Relaxed crystal structures

Y4Mg3Sn (R-3m), relaxed in r2SCAN:
{"group": "R-3m", "cell": {"a": 5.337, "c": 26.196}, "sites": [["Y", "6c", 0, 0, 0.1257], ["Y", "6c", 0, 0, 0.3763], ["Mg", "3a", 0, 0, 0], ["Mg", "6c", 0, 0, 0.255], ["Sn", "3b", 0, 0, 0.5]]}

YHfPt6 (P4/mmm), relaxed in r2SCAN:
{"group": "P4/mmm", "cell": {"a": 4.05, "c": 8.102}, "sites": [["Y", "1a", 0, 0, 0], ["Hf", "1b", 0, 0, 0.5], ["Pt", "1c", 0.5, 0.5, 0], ["Pt", "1d", 0.5, 0.5, 0.5], ["Pt", "4i", 0, 0.5, 0.2597]]}

YZrPt6 (P4/mmm), relaxed in r2SCAN:
{"group": "P4/mmm", "cell": {"a": 4.057, "c": 8.121}, "sites": [["Y", "1a", 0, 0, 0], ["Zr", "1b", 0, 0, 0.5], ["Pt", "1c", 0.5, 0.5, 0], ["Pt", "1d", 0.5, 0.5, 0.5], ["Pt", "4i", 0, 0.5, 0.2586]]}

Y3Ru2Cu (P4/mmm), relaxed in r2SCAN:
{"group": "P4/mmm", "cell": {"a": 3.398, "c": 10.407}, "sites": [["Y", "1a", 0, 0, 0], ["Y", "2g", 0, 0, 0.3237], ["Cu", "1d", 0.5, 0.5, 0.5], ["Ru", "2h", 0.5, 0.5, 0.1683]]}

Y4Mg3Sn (Im-3m), relaxed in r2SCAN:
{"group": "Im-3m", "cell": {"a": 7.545}, "sites": [["Y", "8c", 0.25, 0.25, 0.25], ["Mg", "6b", 0, 0.5, 0.5], ["Sn", "2a", 0, 0, 0]]}

YZrPt6 (Fm-3m), relaxed in r2SCAN:
{"group": "Fm-3m", "cell": {"a": 8.111}, "sites": [["Y", "4a", 0, 0, 0], ["Zr", "4b", 0.5, 0.5, 0.5], ["Pt", "24d", 0, 0.25, 0.25]]}
